Relaxed structures from a DFT study of O3 adsorbed on a free monolayer of MoS2, with one top S in 16 missing

They can include metastable forms and reference structures, such as a clean host or a free molecule. Learned potentials proposed many of the starting structures, and made any amorphous part.

A slab (Mo16O3S31), relaxed in r2SCAN+rVV10 with the first atom held:
50
Lattice="12.6927 0 0 -6.3464 10.9922 0 0 0 20" pbc="T T F"
S 1.587 0.916 5.052
S 4.771 0.98 4.934
S 7.957 0.99 4.943
S 3.16 3.718 4.919
S 6.372 3.734 4.943
S 1.558 6.454 4.922
S 4.767 6.463 4.928
S -0.01 9.209 4.92
S 3.171 9.228 4.928
S 11.116 0.948 4.998
S -0.023 3.684 4.974
S 9.515 3.719 4.984
S -1.631 6.469 4.975
S 7.916 6.492 4.998
S -3.223 9.248 5.053
S 6.422 9.262 5.15
Mo 3.199 1.925 6.504
Mo 6.361 1.898 6.49
Mo 9.527 1.881 6.537
Mo -1.594 4.633 6.531
Mo 1.577 4.632 6.491
Mo 4.748 4.625 6.477
Mo 7.929 4.649 6.537
Mo 6.289 7.335 6.541
Mo -0.01 7.381 6.492
Mo 3.147 7.371 6.473
Mo -1.544 10.138 6.505
Mo 1.569 10.13 6.478
Mo 4.687 10.109 6.541
Mo 0.003 1.882 6.569
Mo -3.179 7.393 6.57
Mo -4.676 10.183 6.765
O 5.765 8.881 7.815
S 3.178 3.747 8.049
S 4.692 6.406 8.048
S 1.575 6.463 8.039
S 0.024 9.21 8.05
S 3.084 9.191 8.049
S 11.106 0.934 8.108
S 4.795 0.994 8.052
S 7.922 0.963 8.056
S 1.672 1.139 8.124
S 0.002 3.741 8.086
S 6.332 3.718 8.055
S 9.513 3.718 8.089
S -1.569 6.463 8.086
S 7.898 6.489 8.108
S -2.989 9.21 8.125
O -5.265 9.851 8.817
O 6.228 9.146 9.07

A slab (Mo16O3S31), relaxed in r2SCAN+rVV10 with the first atom held:
50
Lattice="12.6927 0 0 -6.3464 10.9922 0 0 0 20" pbc="T T F"
S 1.587 0.916 5.052
S 6.336 9.167 4.898
S 11.084 0.917 5.05
S 3.161 9.18 5.05
S 4.752 0.926 5.082
S 7.917 0.925 5.082
S -0.011 3.672 5.067
S 3.168 3.667 5.08
S 6.335 3.667 5.082
S 9.502 3.668 5.079
S -1.597 6.418 5.067
S 1.574 6.418 5.067
S 4.76 6.412 5.051
S 7.911 6.413 5.05
S -3.185 9.18 5.051
S -0.011 9.175 5.079
Mo -0.012 1.822 6.606
Mo 3.159 1.827 6.632
Mo 6.335 1.839 6.642
Mo 9.512 1.828 6.63
Mo -1.601 4.585 6.626
Mo 1.578 4.585 6.627
Mo 4.757 4.596 6.631
Mo 7.914 4.596 6.63
Mo -3.199 7.343 6.606
Mo -0.011 7.338 6.626
Mo 3.176 7.344 6.605
Mo 6.335 7.41 6.554
Mo -4.836 10.045 6.555
Mo 4.813 10.046 6.553
Mo -1.609 10.086 6.63
Mo 1.587 10.086 6.63
O 6.334 9.167 7.618
S 1.543 0.859 8.157
S 4.739 0.917 8.194
S 7.932 0.918 8.192
S 11.125 0.86 8.155
S -0.012 3.654 8.172
S 3.162 3.671 8.185
S 6.336 3.682 8.193
S 9.508 3.671 8.184
S -1.612 6.427 8.172
S 1.59 6.428 8.172
S 4.788 6.478 8.156
S 7.884 6.477 8.156
S -3.253 9.171 8.156
S -0.011 9.168 8.184
S 3.233 9.172 8.155
O 6.128 9.567 10.385
O 7.065 8.804 10.454

A slab (Mo16O3S31), relaxed in r2SCAN+rVV10 with the first atom held:
50
Lattice="12.6927 0 0 -6.3464 10.9922 0 0 0 20" pbc="T T F"
S 1.587 0.916 5.052
S 6.336 9.167 4.899
S 4.753 0.924 5.083
S 7.918 0.924 5.083
S 11.085 0.916 5.052
S -0.01 3.672 5.068
S 3.169 3.667 5.08
S 6.336 3.665 5.083
S 9.503 3.667 5.08
S -1.596 6.418 5.068
S 1.575 6.418 5.068
S 4.76 6.412 5.051
S 7.912 6.412 5.051
S -3.184 9.18 5.052
S -0.011 9.174 5.082
S 3.162 9.18 5.052
Mo -0.011 1.822 6.607
Mo 3.159 1.827 6.631
Mo 6.336 1.838 6.644
Mo 9.512 1.827 6.631
Mo -1.6 4.585 6.627
Mo 1.579 4.585 6.627
Mo 4.757 4.595 6.631
Mo 7.915 4.595 6.631
Mo -3.198 7.343 6.606
Mo -0.011 7.338 6.628
Mo 3.177 7.343 6.606
Mo 6.336 7.409 6.554
Mo -4.835 10.045 6.556
Mo 4.814 10.045 6.555
Mo -1.609 10.085 6.633
Mo 1.588 10.085 6.632
O 6.335 9.166 7.619
S 1.545 0.861 8.157
S 4.739 0.917 8.195
S 7.932 0.917 8.194
S 11.126 0.861 8.157
S -0.011 3.654 8.173
S 3.163 3.67 8.186
S 6.336 3.682 8.194
S 9.508 3.67 8.185
S -1.612 6.427 8.173
S 1.591 6.427 8.173
S 4.789 6.477 8.156
S 7.883 6.477 8.156
S -3.255 9.171 8.157
S -0.011 9.167 8.186
S 3.233 9.171 8.157
O 6.462 8.784 10.382
O 6.377 9.99 10.456

A slab (Mo16O3S31, net moment 2 μB), relaxed in r2SCAN+rVV10 with the first atom held:
50
Lattice="12.6927 0 0 -6.3464 10.9922 0 0 0 20" pbc="T T F"
S 1.587 0.916 5.052
S 6.335 9.167 4.904
S 4.752 0.926 5.084
S 7.917 0.925 5.083
S 11.084 0.916 5.053
S -0.01 3.673 5.068
S 3.169 3.668 5.082
S 6.335 3.667 5.084
S 9.502 3.668 5.08
S -1.596 6.419 5.068
S 1.575 6.419 5.069
S 4.761 6.413 5.054
S 7.91 6.413 5.053
S -3.185 9.18 5.053
S -0.011 9.175 5.081
S 3.163 9.181 5.054
Mo -0.011 1.823 6.606
Mo 3.158 1.828 6.633
Mo 6.335 1.839 6.644
Mo 9.512 1.828 6.631
Mo -1.6 4.586 6.627
Mo 1.579 4.586 6.628
Mo 4.757 4.596 6.633
Mo 7.914 4.596 6.631
Mo -3.198 7.343 6.607
Mo -0.011 7.338 6.628
Mo 3.176 7.344 6.608
Mo 6.336 7.41 6.559
Mo -4.835 10.046 6.558
Mo 4.814 10.046 6.558
Mo -1.609 10.086 6.632
Mo 1.587 10.086 6.632
O 6.336 9.168 7.626
S 1.544 0.861 8.158
S 4.739 0.917 8.195
S 7.932 0.918 8.194
S 11.125 0.863 8.157
S -0.011 3.655 8.173
S 3.162 3.671 8.187
S 6.336 3.682 8.195
S 9.508 3.671 8.185
S -1.612 6.427 8.173
S 1.59 6.428 8.174
S 4.788 6.478 8.159
S 7.885 6.475 8.157
S -3.252 9.171 8.157
S -0.011 9.168 8.186
S 3.231 9.172 8.158
O 6.793 8.757 10.542
O 5.902 9.569 10.536
